Crystal record: MgNi5Al2 (I4/mmm)

This crystal was built from MgPt5Al2 (I4/mmm; itself a constructed crystal) by replacing Pt by Ni.

Method
Structure relaxed by r2SCAN in the program VASP. Relaxed separately: the machine-learned potential PET-OMat-S.

Computing times, on virtual CPUs of a shared Intel Xeon server
Method | k-points | One run
r2SCAN (VASP) | 9×9×9 | 5.6 min on 1 CPU
v2-sregTM (VASP) | 9×9×9 | 5.4 min on 1 CPU
PET-OMat-S | n/a | under 1 s on 1 CPU
One run is the wall time to compute the 8-atom cell from scratch, at fixed geometry with those k-points, plus any analysis of its bands, orbitals and charges, which differs between methods.

The properties listed below are for a state with no moment on Ni. The density of states is a broadened average over interpolated bands, and can be 20% or more from the value at the Fermi level itself.

Structure
The crystal is tetragonal (I4/mmm). Its primitive cell in extended XYZ format, in Å:
8
Lattice="-3.9448 0 0 0 3.9448 0 1.9724 -1.9724 -6.0182" pbc="T T T"
Mg 0 0 0
Al -1.972 1.972 -2.97
Al 0 0 -3.048
Ni -1.972 1.972 0
Ni -1.972 0 -4.438
Ni 0 1.972 -1.58
Ni 0 1.972 -4.438
Ni -1.972 0 -1.58

Stability
At 0 K, PET-OMat-S finds no imaginary vibration in a supercell of 64 atoms.

Properties
Formation energy (eV/atom): r2SCAN gives −0.382, PET-OMat-S gives −0.390
Volume per atom (Å³): r2SCAN gives 11.71, PET-OMat-S gives 12.03
Bulk modulus (GPa): PET-OMat-S gives 145
Density of states at E_F (states/eV per atom): r2SCAN gives 0.58

It has no band gap in r2SCAN, and the states at the Fermi level are mainly Ni d. The force field EAM has no result, as it relaxes the crystal to another structure.